Relaxed crystal structures

ZrMoBN (Cmcm), relaxed in r2SCAN:
{"group": "Cmcm", "cell": {"a": 3.183, "b": 17.825, "c": 3.156}, "sites": [["Mo", "4c", 0, 0.0671, 0.25], ["Zr", "4c", 0, 0.3199, 0.25], ["B", "4c", 0, 0.4709, 0.25], ["N", "4c", 0, 0.1907, 0.25]]}

ZrMoBC (Cmcm), relaxed in r2SCAN:
{"group": "Cmcm", "cell": {"a": 3.249, "b": 17.824, "c": 3.237}, "sites": [["Mo", "4c", 0, 0.0663, 0.25], ["Zr", "4c", 0, 0.3141, 0.25], ["B", "4c", 0, 0.4704, 0.25], ["C", "4c", 0, 0.1844, 0.25]]}

ZrTcBN (Cmcm), relaxed in r2SCAN:
{"group": "Cmcm", "cell": {"a": 3.131, "b": 17.667, "c": 3.163}, "sites": [["Tc", "4c", 0, 0.0672, 0.25], ["Zr", "4c", 0, 0.3204, 0.25], ["B", "4c", 0, 0.4721, 0.25], ["N", "4c", 0, 0.1902, 0.25]]}

Zr3TaMo2B2N4 (Amm2), relaxed in r2SCAN:
{"group": "Amm2", "cell": {"a": 3.154, "b": 3.173, "c": 26.924}, "sites": [["Mo", "2a", 0, 0, 0.0446], ["N", "2a", 0, 0, 0.1267], ["Ta", "2a", 0, 0, 0.2094], ["N", "2a", 0, 0, 0.2937], ["Zr", "2a", 0, 0, 0.3807], ["B", "2a", 0, 0, 0.4805], ["B", "2b", 0.5, 0, 0.5189], ["Zr", "2b", 0.5, 0, 0.6183], ["N", "2b", 0.5, 0, 0.703], ["Zr", "2b", 0.5, 0, 0.7885], ["N", "2b", 0.5, 0, 0.8741], ["Mo", "2b", 0.5, 0, 0.9553]]}

Zr2WCrB2N2 (Amm2), relaxed in r2SCAN:
{"group": "Amm2", "cell": {"a": 3.131, "b": 3.149, "c": 17.474}, "sites": [["Cr", "2a", 0, 0, 0.061], ["N", "2a", 0, 0, 0.1808], ["Zr", "2a", 0, 0, 0.3147], ["B", "2a", 0, 0, 0.4694], ["B", "2b", 0.5, 0, 0.5275], ["Zr", "2b", 0.5, 0, 0.6715], ["N", "2b", 0.5, 0, 0.8043], ["W", "2b", 0.5, 0, 0.9301]]}

Zr2WCrB2N2 (Amm2), no spin, relaxed in r2SCAN:
{"group": "Amm2", "cell": {"a": 3.125, "b": 3.148, "c": 17.462}, "sites": [["Cr", "2a", 0, 0, 0.061], ["N", "2a", 0, 0, 0.1808], ["Zr", "2a", 0, 0, 0.3147], ["B", "2a", 0, 0, 0.4701], ["B", "2b", 0.5, 0, 0.528], ["Zr", "2b", 0.5, 0, 0.6714], ["N", "2b", 0.5, 0, 0.8043], ["W", "2b", 0.5, 0, 0.9301]]}

Zr2WB4N (R-3m), relaxed in r2SCAN:
{"group": "R-3m", "cell": {"a": 3.139, "c": 28.278}, "sites": [["W", "3a", 0, 0, 0], ["Zr", "6c", 0, 0, 0.1164], ["B", "6c", 0, 0, 0.3894], ["B", "6c", 0, 0, 0.2767], ["N", "3b", 0, 0, 0.5]]}

Zr3TaMo2B2CN3 (Amm2), relaxed in r2SCAN:
{"group": "Amm2", "cell": {"a": 3.169, "b": 3.184, "c": 26.967}, "sites": [["Mo", "2a", 0, 0, 0.0445], ["N", "2a", 0, 0, 0.1257], ["Ta", "2a", 0, 0, 0.2079], ["N", "2a", 0, 0, 0.2931], ["Zr", "2a", 0, 0, 0.3815], ["B", "2a", 0, 0, 0.4811], ["B", "2b", 0.5, 0, 0.5195], ["Zr", "2b", 0.5, 0, 0.6195], ["C", "2b", 0.5, 0, 0.7052], ["Zr", "2b", 0.5, 0, 0.7906], ["N", "2b", 0.5, 0, 0.8752], ["Mo", "2b", 0.5, 0, 0.9558]]}

Zr4WMo3B4N4 (Pmm2), relaxed in r2SCAN:
{"group": "Pmm2", "cell": {"a": 3.158, "b": 3.182, "c": 17.823}, "sites": [["W", "1a", 0, 0, 0.0671], ["N", "1a", 0, 0, 0.1898], ["Zr", "1a", 0, 0, 0.3196], ["B", "1a", 0, 0, 0.4704], ["Mo", "1b", 0, 0.5, 0.5667], ["N", "1b", 0, 0.5, 0.6904], ["Zr", "1b", 0, 0.5, 0.8195], ["B", "1b", 0, 0.5, 0.9705], ["Mo", "1c", 0.5, 0, 0.9326], ["N", "1c", 0.5, 0, 0.8089], ["Zr", "1c", 0.5, 0, 0.6795], ["B", "1c", 0.5, 0, 0.5286], ["Mo", "1d", 0.5, 0.5, 0.4324], ["N", "1d", 0.5, 0.5, 0.3088], ["Zr", "1d", 0.5, 0.5, 0.1798], ["B", "1d", 0.5, 0.5, 0.0295]]}

Zr3Mo3B2CN3 (Amm2), relaxed in r2SCAN:
{"group": "Amm2", "cell": {"a": 3.162, "b": 3.176, "c": 26.851}, "sites": [["Mo", "2a", 0, 0, 0.0448], ["C", "2a", 0, 0, 0.1199], ["Zr", "2a", 0, 0, 0.2037], ["N", "2a", 0, 0, 0.2924], ["Zr", "2a", 0, 0, 0.3798], ["B", "2a", 0, 0, 0.4797], ["B", "2b", 0.5, 0, 0.5176], ["Mo", "2b", 0.5, 0, 0.6163], ["N", "2b", 0.5, 0, 0.7007], ["Zr", "2b", 0.5, 0, 0.789], ["N", "2b", 0.5, 0, 0.8736], ["Mo", "2b", 0.5, 0, 0.9551]]}

Zr3NbWMoB2N4 (Amm2), relaxed in r2SCAN:
{"group": "Amm2", "cell": {"a": 3.165, "b": 3.177, "c": 26.879}, "sites": [["Mo", "2a", 0, 0, 0.0446], ["N", "2a", 0, 0, 0.1218], ["Zr", "2a", 0, 0, 0.2058], ["N", "2a", 0, 0, 0.2934], ["Zr", "2a", 0, 0, 0.3799], ["B", "2a", 0, 0, 0.4793], ["B", "2b", 0.5, 0, 0.5178], ["Nb", "2b", 0.5, 0, 0.6156], ["N", "2b", 0.5, 0, 0.7002], ["Zr", "2b", 0.5, 0, 0.7885], ["N", "2b", 0.5, 0, 0.8741], ["W", "2b", 0.5, 0, 0.9549]]}
